Relaxed structures: P63mc CdBr2(0001) [4H polytype] on P63mc CdS(10-10)

2 cells of CdBr2(0001) on 1 of CdS(10-10), with [11-20] along [1-210]; the film is strained by +4.0% and −2.2% in the plane and −0.4% along its normal. The learned potential PET-MAD placed the film on the substrate, for up to three pairs of terminations. DFT then relaxed up to 6 Å on each side of the interface, with the rest of the substrate held and the rest of the film rigid, and the same atoms of each slab alone.

The strained slab of P63mc CdBr2(0001) [4H polytype] alone (16 Br and 8 Cd atoms), relaxed in r2SCAN+rVV10:
24
Lattice="4.1492 0 0 0 6.7608 0 0 0 35.84" pbc="T T F"
Br 4.131 0.216 6.996
Br 2.055 3.598 6.999
Cd 2.057 1.344 8.545
Cd 4.13 4.724 8.547
Br 4.134 2.464 10.09
Br 2.057 5.846 10.089
Br 4.134 0.124 13.231
Br 2.059 3.504 13.231
Cd 4.132 2.382 14.787
Cd 2.058 5.763 14.787
Br 2.059 1.251 16.343
Br 4.134 4.632 16.343
Br 4.133 0.151 19.508
Br 2.059 3.532 19.508
Cd 2.061 1.274 21.067
Cd 4.136 4.654 21.067
Br 4.134 2.404 22.625
Br 2.06 5.785 22.625
Br 4.131 0.061 25.757
Br 2.057 3.442 25.757
Cd 4.13 2.324 27.3
Cd 2.055 5.705 27.3
Br 2.056 1.199 28.844
Br 4.131 4.579 28.844
